Relaxed structures: Fm-3m TiC(100) on I4/mmm In(110)

5 cells of TiC(100) on 4 of In(110), with [031] along [1-11]; the film is strained by −2.4% and −3.3% in the plane and +1.5% along its normal. The learned potential PET-MAD placed the film on the substrate, for up to three pairs of terminations. DFT then relaxed up to 6 Å on each side of the interface, with the rest of the substrate held and the rest of the film rigid, and the same atoms of each slab alone.

The strained slab of Fm-3m TiC(100) alone (30 C and 30 Ti atoms), relaxed in r2SCAN+rVV10:
60
Lattice="6.6451 0 0 -0.0621 6.6448 0 0 0 24" pbc="T T F"
C 2.336 0.337 6.486
C 4.981 1.666 6.486
C 0.982 2.995 6.486
C 3.627 4.324 6.486
C 6.273 5.653 6.486
Ti 0.336 1.001 6.599
Ti 2.981 2.33 6.599
Ti 5.627 3.659 6.599
Ti 1.628 4.988 6.599
Ti 4.273 6.317 6.599
Ti 2.336 0.337 8.744
C 0.336 1.001 8.705
Ti 4.981 1.666 8.744
C 2.981 2.33 8.705
Ti 0.982 2.995 8.744
C 5.627 3.659 8.705
Ti 3.627 4.324 8.744
C 1.628 4.988 8.705
Ti 6.273 5.653 8.744
C 4.273 6.317 8.705
C 2.336 0.337 10.895
Ti 0.336 1.001 10.913
C 4.981 1.666 10.895
Ti 2.981 2.33 10.913
C 0.982 2.995 10.895
Ti 5.627 3.659 10.913
C 3.627 4.324 10.895
Ti 1.628 4.988 10.913
C 6.273 5.653 10.895
Ti 4.273 6.317 10.913
Ti 2.335 0.337 13.088
C 0.337 1 13.101
Ti 4.98 1.666 13.088
C 2.983 2.329 13.101
Ti 0.981 2.995 13.088
C 5.628 3.658 13.101
Ti 3.626 4.324 13.088
C 1.629 4.987 13.101
Ti 6.272 5.653 13.088
C 4.275 6.316 13.101
C 2.335 0.336 15.281
Ti 0.337 1.002 15.258
C 4.981 1.665 15.281
Ti 2.982 2.331 15.258
C 0.982 2.994 15.281
Ti 5.628 3.66 15.258
C 3.627 4.323 15.281
Ti 1.628 4.989 15.258
C 6.273 5.652 15.281
Ti 4.274 6.318 15.258
Ti 2.336 0.336 17.381
Ti 4.981 1.665 17.381
Ti 0.982 2.994 17.381
Ti 3.628 4.323 17.381
Ti 6.273 5.652 17.381
C 0.336 1.001 17.494
C 2.982 2.33 17.494
C 5.628 3.659 17.494
C 1.628 4.988 17.494
C 4.274 6.317 17.494
